Relaxed structures: amorphous Zn46Sn23Ge17W14 oxide

A learned potential made each cell by melting and quenching, and DFT then relaxed it at 0 K.

A cell of the glass, with its volume free (Ge6O62Sn9W5Zn17), relaxed in r2SCAN+rVV10:
99
Lattice="10.835 0 0 0 10.835 0 0 0 10.835" pbc="T T T"
O 4.349 2.903 0.093
Sn 8.133 8.711 0.18
Sn 5.596 6.985 0.405
O 3.573 7.304 0.448
O 0.972 5.576 0.763
O 2.075 1.311 0.868
O 8.079 10.505 1.099
Ge 9.479 0.675 1.277
Zn 1.816 9.909 1.29
Zn 5.15 4.168 1.4
O 6.346 8.67 1.365
O 4.565 0.613 1.514
Sn 2.285 6.657 1.849
O 6.139 5.84 1.939
O 1.135 8.252 1.903
O 8.394 4.399 2.007
O 8.701 7.818 2.05
O 0.056 10.776 2.06
O 0.49 2.954 2.173
O 3.547 5.084 2.283
O 8.884 1.732 2.585
O 5.782 2.905 2.709
W 1.625 1.566 2.8
Zn 10.304 8.805 2.819
Sn 7.928 6.079 2.948
Ge 7.097 9.027 2.989
O 2.495 10.715 3.021
Sn 9.741 3.592 3.165
O 2.986 2.62 3.313
Sn 5.135 1.153 3.351
O 9.957 5.572 3.725
O 8.545 9.871 3.651
O 5.824 10.072 3.667
O 1.949 6.357 3.796
O 6.966 7.582 4.031
Sn 3.168 4.65 4.212
O 0.74 1.397 4.344
Sn 8.558 0.872 4.437
Zn 6.618 3.456 4.37
O 6.745 1.532 4.741
O 10.477 8.195 4.742
O 7.358 5.12 4.766
Zn 2.703 10.14 4.829
O 9.367 2.706 4.966
O 4.174 0.745 5.093
O 4.626 3.432 5.141
Sn 0.405 6.236 5.149
O 1.574 4.375 5.39
O 4.187 6.016 5.433
Zn 6.083 6.533 5.476
O 3.895 8.708 5.465
Zn 5.366 10.022 5.611
O 9.595 0.041 5.961
Zn 0.034 1.681 6.118
Ge 10.581 9.37 6.059
O 1.31 10.151 6.126
Ge 3.297 7.303 6.318
O 1.581 7.222 6.447
W 4.144 2.4 6.612
Zn 8.373 5.247 6.57
O 2.444 1.837 6.663
O 10.265 5.374 6.662
Zn 0.838 4.032 7.173
O 6.929 6.643 7.207
O 6.354 9.859 7.164
O 5.45 1.462 7.383
O 10.023 8.561 7.518
O 4.03 3.78 7.712
Zn 1.99 0.241 7.771
O 0.016 2.405 7.884
O 7.744 4.135 7.99
O 3.782 7.073 8.023
O 3.436 9.739 8.037
Zn 6.96 8.25 8.139
O 8.042 1.237 8.313
Ge 6.576 0.284 8.401
Zn 9.04 2.92 8.522
O 1.725 4.934 8.82
O 0.479 10.435 8.849
Zn 3.764 5.27 8.87
Zn 6.868 5.439 8.963
Zn 9.382 0.072 9.076
Ge 0.075 8.616 9.087
O 2.724 1.4 9.296
O 7.66 9.717 9.271
O 10.216 6.82 9.368
W 3.449 8.639 9.406
O 1.676 7.899 9.478
O 5.394 0.541 9.745
O 5.234 8.38 9.676
O 10.084 4.09 9.943
W 0.354 5.428 9.917
Zn 0.888 1.519 9.974
O 5.25 5.346 10.086
O 7.42 6.998 10.234
O 10.021 9.122 10.533
O 9.903 1.398 10.573
W 3.967 1.204 10.716
O 3.104 9.945 10.661

A cell of the glass, with its volume free (Ge7O62Sn8W5Zn17), relaxed in r2SCAN+rVV10:
99
Lattice="10.8803 0 0 0 10.8803 0 0 0 10.8803" pbc="T T T"
Sn 3.002 8.897 0.112
Zn 5.505 1.614 0.35
O 6.749 5.102 0.35
O 0.975 4.708 0.598
Sn 10.721 10.495 0.583
O 6.872 0.137 0.822
O 2.447 7.11 0.844
O 8.254 8.661 1.046
O 9.528 3.252 1.129
W 0.779 6.397 1.084
O 0.96 1.217 1.169
O 9.531 6.202 1.503
O 4.29 1.651 1.78
Zn 0.567 3.148 1.806
O 0.396 8.687 1.81
O 3.077 9.866 1.92
O 4.461 5.036 2.032
Ge 6.203 5.002 2.056
W 7.446 9.936 2.059
O 9.41 10.862 2.173
Sn 2.521 0.91 2.333
O 5.996 9.003 2.49
O 6.402 3.407 2.833
O 6.961 6.365 2.793
O 2.298 2.85 2.93
O 0.935 6.134 2.875
Ge 8.689 6.653 2.981
Sn 4.195 3.344 3.138
Ge 1.292 8.929 3.316
Zn 4.315 9.087 3.325
O 10.825 2.677 3.633
O 8.682 8.332 3.58
O 1.182 10.729 3.599
O 7.288 0.192 3.662
O 2.748 7.971 3.678
Sn 10.006 0.909 3.91
Zn 2.653 6.009 3.961
O 9.154 5.572 4.246
O 4.767 1.898 4.379
Sn 6.767 2.066 4.552
O 3.961 4.776 4.696
O 0.288 8.283 4.695
Zn 10.435 4.152 4.786
O 8.717 2.151 4.935
O 4.659 9.883 5.009
Ge 9.301 8.747 5.218
Zn 6.518 10.166 5.339
O 9.669 10.443 5.315
O 1.049 5.51 5.395
O 6.614 3.738 5.666
Zn 7.921 5.17 5.687
O 2.347 0.768 5.949
O 7.642 8.81 6.036
Zn 4.315 1.041 6.111
W 0.787 7.052 6.237
O 6.435 0.989 6.293
O 6.466 6.207 6.425
O 9.755 7.522 6.431
O 2.404 7.759 6.354
Zn 3.763 9.054 6.434
Sn 4.995 4.594 6.514
O 9.504 4.367 6.59
Zn 9.099 2.487 6.875
O 10.777 1.532 7.003
O 4.393 2.766 7.188
W 1.341 0.589 7.391
O 3.55 5.512 7.562
Sn 6.984 7.742 7.602
O 0.863 9.73 7.558
O 4.015 10.501 7.691
O 4.987 8.03 7.774
Zn 6.365 2.233 7.91
O 0.508 6.561 7.96
Zn 9.67 5.565 8.085
O 6.247 4.27 8.411
O 8.25 1.856 8.488
Ge 3.892 6.862 8.585
O 6.92 9.633 8.604
O 2.072 1.419 8.804
O 8.237 6.851 8.932
Ge 5.235 10.255 8.931
Zn 8.492 10.867 8.931
Zn 3.693 2.401 8.957
Zn 0.663 8.481 9.078
O 2.658 7.912 9.19
O 5.421 1.093 9.335
O 9.272 4.298 9.547
O 9.772 9.667 9.749
Ge 5.503 4.667 9.941
O 4.857 6.311 9.941
Zn 8.955 8.057 10.291
O 9.81 1.161 10.372
W 8.878 2.711 10.446
O 4.424 3.405 10.436
O 4.775 9.482 10.438
O 1.422 9.879 10.387
O 10.767 7.161 10.466
Zn 8.579 5.616 10.803
O 7.182 2.593 10.863

A cell of the glass, with its volume free (Ge6O62Sn9W5Zn17), relaxed in r2SCAN+rVV10:
99
Lattice="10.74 0 0 0 10.74 0 0 0 10.74" pbc="T T T"
Zn 8.973 3.257 0.042
W 2.672 3.641 0.042
O 1.467 4.92 0
O 6.712 6.047 0.233
Sn 8.764 6.558 0.159
W 3.461 9.056 0.228
O 10.417 1.882 0.345
O 10.711 7.095 0.324
O 2.57 7.473 0.419
Zn 6.01 4.285 0.491
O 4.793 1.65 0.91
O 9.123 4.814 1.341
Zn 7.543 9.464 1.524
O 2.52 3.062 1.763
O 3.654 9.736 1.831
O 9.591 9.932 1.793
O 1.256 0.307 1.938
W 10.225 0.891 1.942
Sn 1.232 7.01 1.91
O 8.145 7.659 1.871
O 8.429 1.513 2.204
Zn 6.571 6.533 2.185
O 5.293 4.326 2.391
Sn 4.325 2.467 2.673
O 6.282 10.153 2.795
O 2.351 5.701 2.901
O 1.274 8.699 2.938
Ge 9.388 5.259 3.017
O 4.967 7.107 2.971
O 10.37 6.697 3.067
Zn 9.49 8.534 3.307
O 3.182 1.129 3.637
O 10.624 1.587 3.584
Zn 1.587 3.979 3.551
W 2.273 10.194 3.58
O 7.787 5.477 3.667
Sn 7.329 0.813 3.793
O 10.396 4.1 3.824
Zn 5.338 8.826 3.831
O 5.831 2.111 3.868
Sn 4.173 5.584 3.947
Zn 6.723 3.833 4.063
O 3.458 3.669 4.21
O 8.6 10.074 4.288
O 3.557 9.273 4.406
O 8.107 2.539 4.833
O 1.314 10.605 4.986
O 5.75 5.106 5.205
O 9.2 7.783 5.171
Sn 10.148 2.625 5.266
O 6.398 8.094 5.342
Zn 3.112 2.168 5.544
Zn 7.299 6.36 5.495
O 1.306 3.191 5.645
O 3.293 6.241 5.75
O 6.712 0.392 5.892
O 0.478 5.977 5.889
Sn 7.767 9.344 5.987
O 9.557 1.02 6.296
O 1.126 8.518 6.53
W 10.437 7.495 6.564
O 3.657 0.818 6.776
Sn 7.626 1.999 6.873
Sn 1.884 4.84 6.856
O 8.609 6.129 6.921
Zn 2.219 10.189 6.886
O 9.124 3.466 6.986
Zn 5.287 4.648 7.063
O 9.409 9.287 7.139
O 3.503 3.742 7.195
Ge 3.784 7.194 7.235
O 3.773 8.91 7.379
O 6.097 3.003 7.515
Zn 5.149 10.357 7.466
Ge 9.961 0.14 7.841
O 5.298 6.467 7.843
Ge 9.495 4.96 7.922
O 6.853 9.386 7.934
O 0.908 0.528 7.984
Zn 4.155 2.179 8.15
O 0.462 4.525 8.226
O 2.513 6.365 8.183
O 10.385 7.022 8.334
O 8.3 0.894 8.439
O 5.22 0.888 9.092
Ge 8.011 9.795 9.287
Zn 6.166 7.256 9.379
Zn 1.107 6.503 9.529
O 9.784 10.085 9.523
O 2.334 2.333 9.618
O 8.86 4.904 9.568
O 7.935 8.052 9.808
Zn 1.058 0.786 9.917
O 2.455 10.141 10
O 5.023 8.648 10.231
O 4.244 4.312 10.327
Ge 6.11 1.3 10.529
O 7.08 2.775 10.622
O 7.151 10.569 10.706

A cell of the glass, with its volume free (Ge6O63Sn8W6Zn17), relaxed in r2SCAN+rVV10:
100
Lattice="10.8391 0 0 0 10.8391 0 0 0 10.8391" pbc="T T T"
Zn 0.588 0.214 0.153
Sn 0.697 3.512 0.272
O 4.854 9.841 0.437
O 2.73 7.899 0.496
O 7.594 8.903 0.469
O 10.174 7.689 0.638
O 7.77 2.728 0.88
W 9.17 9.356 1.069
O 0.485 1.766 1.211
O 2.675 3.236 1.185
O 5.585 4.033 1.161
Ge 3.868 4.508 1.3
O 6.12 6.791 1.336
Zn 4.577 7.969 1.28
Zn 1.097 7.913 1.479
O 0.436 9.745 1.679
O 0.307 4.608 1.914
Zn 4.809 0.108 1.996
O 8.807 10.672 2.266
Zn 2.034 1.777 2.419
O 7.657 4.993 2.518
O 6.27 1.184 2.592
Sn 6.807 3.095 2.743
O 3.408 5.496 2.685
Ge 7.231 6.703 2.733
O 8.617 7.77 2.725
Zn 9.531 4.461 2.837
O 4.141 8.517 3.038
O 3.293 0.502 3.092
O 8.835 2.681 3.188
Zn 1.47 5.315 3.301
O 1.34 7.295 3.275
Zn 0.907 10.162 3.474
O 4.941 3.504 3.702
Sn 9.562 0.993 3.842
O 0.696 1.421 3.934
Ge 2.797 7.997 3.972
O 6.765 9.269 3.98
Zn 6.695 0.269 4.239
O 6.169 6.698 4.179
Zn 4.56 5.535 4.301
O 9.53 5.621 4.411
Zn 8.836 8.697 4.448
O 10.124 10.04 4.527
O 2.169 9.493 4.707
O 6.908 3.213 4.873
O 1.058 4.55 5.037
Sn 3.514 0.096 5.163
O 3.256 6.831 5.239
O 5.296 0.986 5.349
Zn 1.296 2.649 5.297
Ge 6.16 8.225 5.279
O 8.198 0.909 5.406
O 3.206 2.159 5.357
W 5.022 2.929 5.535
O 4.631 9.188 5.784
O 7.834 8.21 6.039
O 9.378 3.381 6.055
O 4.145 4.427 6.059
W 9.812 5.254 6.142
Ge 7.867 2.428 6.324
O 10.468 7.131 6.34
Zn 2.173 5.011 6.523
O 5.675 7.131 6.726
O 6.208 2.736 7.008
O 8.287 5.628 7.011
O 1.817 8.538 7
O 2.877 0.116 7.113
O 0.997 1.95 7.085
Sn 3.772 7.759 7.063
O 0.225 4.799 7.471
W 0.195 8.278 7.673
O 10.222 9.847 7.651
O 8.582 1.816 7.948
O 2.875 6.082 7.877
Sn 7.436 7.379 7.876
Zn 10.507 2.96 8.104
Zn 8.492 10.677 8.148
W 2.35 1.42 8.314
O 3.821 2.307 8.326
O 7.183 9.322 8.425
O 9.417 7.339 8.743
O 3.828 8.223 8.987
O 6.338 6.699 9.346
O 0.917 7.874 9.323
O 1.414 2.755 9.41
O 6.836 3.751 9.448
Sn 2.57 6.648 9.745
O 2.096 0.181 9.76
O 7.17 0.812 9.896
W 7.928 2.433 10
O 9.742 2.951 9.953
Zn 6.335 9.804 10.055
O 0.695 5.505 10.245
Ge 9.968 6.455 10.215
Zn 3.248 9.586 10.189
O 9.66 10.313 10.453
O 3.91 5.444 10.64
Sn 6.612 5.38 10.721
O 8.655 5.466 10.788

A cell of the glass, with its volume free (Ge6O62Sn9W5Zn17), relaxed in r2SCAN+rVV10:
99
Lattice="10.88 0 0 0 10.88 0 0 0 10.88" pbc="T T T"
Sn 7.806 6.299 0.142
W 10.579 4.88 0.237
O 9.787 3.288 0.298
O 3.499 4.123 0.27
O 1.51 9.846 0.262
Zn 5.114 0.752 0.409
O 1.375 1.807 0.398
W 10.219 9.201 0.422
O 9.993 0.056 0.632
O 8.498 8.427 0.589
Zn 5.323 4.042 0.76
O 3.173 7.424 0.758
O 6.248 2.159 1.144
Zn 2.648 5.56 1.134
Ge 1.952 0.367 1.268
O 9.295 5.81 1.427
Sn 6.611 8.861 1.508
O 0.826 5.144 1.613
O 3.667 0.383 1.675
O 6.618 6.877 1.697
O 0 8.297 1.866
Ge 3.478 7.849 2.439
O 8.301 3.572 2.494
O 7.333 10.307 2.565
O 5.558 4.334 2.721
O 4.94 8.821 2.659
O 1.255 0.232 2.858
Zn 9.884 6.86 2.918
Sn 6.496 2.573 3.142
O 3.103 6.194 3.098
Zn 4.088 10.534 3.42
O 10.667 2.397 3.502
Zn 6.811 5.917 3.479
O 2.486 8.768 3.516
Zn 0.581 9.32 3.551
O 8.158 1.495 3.97
W 9.251 3.294 4.007
Zn 4.23 4.895 4.049
O 5.352 1.207 4.079
O 8.312 6.929 4.146
Ge 8.13 10.612 4.073
O 9.665 9.873 4.27
Zn 1.071 1.285 4.441
O 10.022 4.894 4.351
O 0.123 7.346 4.494
Zn 1.924 6.788 4.64
O 7.271 3.71 4.779
O 5.362 6.318 4.792
O 3.615 3.544 5.156
O 4.04 10.233 5.4
O 1.069 10.262 5.446
O 7.224 10.232 5.543
Sn 9.527 6.443 5.695
Sn 5.648 0.498 5.972
O 9.332 3.096 6.039
O 1.189 2.233 6.085
O 2.716 7.982 6.218
Zn 10.073 9.537 6.154
Ge 2.555 9.737 6.215
O 2.033 5.534 6.297
O 7.768 5.568 6.657
Sn 5.84 6.219 6.655
Ge 4.119 3.296 6.767
W 7.734 3.583 6.833
O 7.104 1.79 6.871
O 4.312 1.584 7.003
O 9.707 7.903 7.01
Sn 0.942 3.886 7.139
O 5.722 4.107 7.059
O 10.464 5.322 7.24
O 9.776 0.196 7.292
O 6.196 8.071 7.289
Zn 0.723 0.845 7.452
Ge 2.707 6.696 7.473
O 2.261 10.488 7.781
O 4.308 6.23 7.917
O 2.894 3.712 8.021
O 5.955 10.69 7.986
Sn 8.022 0.373 8.161
O 8.288 3.624 8.465
Zn 10.608 7.029 8.5
Zn 3.936 0.249 8.566
O 0.743 2.359 8.745
O 1.749 7.22 8.816
W 6.084 8.828 8.949
O 7.844 9.437 8.972
O 4.226 9.102 9.061
O 10.609 8.67 9.677
O 8.476 1.368 9.77
O 3.934 1.559 9.915
Sn 2.458 2.921 9.933
O 1.039 4.617 9.89
O 9.576 6.006 9.901
O 6.467 7.314 9.874
Zn 2.577 8.541 10.087
Zn 10.414 1.609 10.274
Zn 7.76 2.846 10.737
O 6.915 4.568 10.711
O 5.936 9.875 10.829

A cell of the glass, with its volume free (Ge7O62Sn8W5Zn17), relaxed in r2SCAN+rVV10:
99
Lattice="10.8897 0 0 0 10.8897 0 0 0 10.8897" pbc="T T T"
O 5.538 1.7 0.064
O 2.751 6.62 0.158
O 8.642 8.449 0.175
Ge 0.493 10.024 0.545
O 2.018 10.817 0.51
Zn 8.907 3.566 0.789
O 0.611 8.233 0.776
Zn 7.072 0.82 0.862
O 7.49 4.912 0.947
Zn 4.454 7.051 0.977
O 9.995 6.162 1.612
O 10.026 10.548 1.552
O 6.745 10.157 1.832
O 7.652 2.32 1.976
Zn 8.286 9.11 2.01
O 10.241 3.609 2.244
Zn 1.936 8.042 2.234
Ge 7.032 5.668 2.426
O 5.284 5.961 2.474
O 3.842 8.143 2.456
O 1.073 1.477 2.785
O 7.896 7.125 2.808
Zn 5.2 9.763 2.791
O 1.423 9.748 3.168
W 0.639 3.059 3.32
W 9.889 6.874 3.293
O 2.119 4.166 3.359
Zn 10.577 10.638 3.377
O 0.792 7.095 3.542
O 4.08 0.209 3.641
Ge 7.357 2.828 3.602
O 9.53 8.684 3.689
O 7.298 4.577 3.76
Ge 4.743 7.02 3.877
O 5.703 8.436 4.12
Ge 2.563 10.452 4.241
O 3.156 6.472 4.36
O 9.648 5.62 4.499
O 8.673 2.459 4.658
O 5.949 2.648 4.747
Ge 2.594 4.916 4.955
Zn 4.336 1.567 5.094
O 0.261 2.999 5.081
O 10.243 0.242 5.211
O 2.198 0.973 5.289
O 5.606 6.148 5.305
O 2.784 9.11 5.433
Zn 1.455 7.451 5.463
O 3.74 3.746 5.636
O 7.492 10.072 5.664
Zn 8.356 0.916 5.756
Zn 9.411 3.987 5.763
Zn 6.599 8.268 5.763
Zn 9.306 9.257 5.763
Sn 5.843 4.329 6.033
O 1.448 5.534 6.063
O 8.315 7.476 6.433
O 0.118 8.458 6.364
Sn 0.546 1.215 6.504
O 4.553 0.583 6.758
O 7.729 4.692 6.753
O 5.073 8.675 6.977
Sn 3.418 9.911 7.171
Zn 6.337 10.724 7.192
O 9.887 2.487 7.333
O 7.332 1.495 7.353
O 10.029 5.225 7.427
Zn 3.225 3.226 7.622
O 1.459 10.522 7.638
O 1.438 2.551 7.698
O 9.597 10.297 7.69
O 5.157 3.657 7.818
W 8.445 6.247 7.753
Ge 0.187 9.155 8.008
O 6.673 6.526 8.273
Sn 0.259 3.995 8.595
O 3.908 6.711 8.567
O 2.244 4.683 8.706
O 9.663 7.845 8.668
O 1.502 7.959 8.672
Sn 8.523 2.097 8.783
O 6.842 9.566 8.769
Sn 5.398 8.165 8.888
O 3.894 9.654 9.131
O 3.715 2.05 9.244
W 2.312 6.451 9.341
O 7.131 3.337 9.548
Sn 8.676 9.721 9.476
O 8.657 5.838 9.631
W 5.283 2.992 9.738
O 10.748 9.929 9.77
O 0.463 5.733 9.871
Zn 3.178 0.372 10.032
O 9.885 3.142 9.959
O 8.315 0.686 10.19
Zn 6.697 5.655 10.222
O 4.853 4.47 10.587
Sn 10.028 7.041 10.65
O 5.813 7.379 10.649
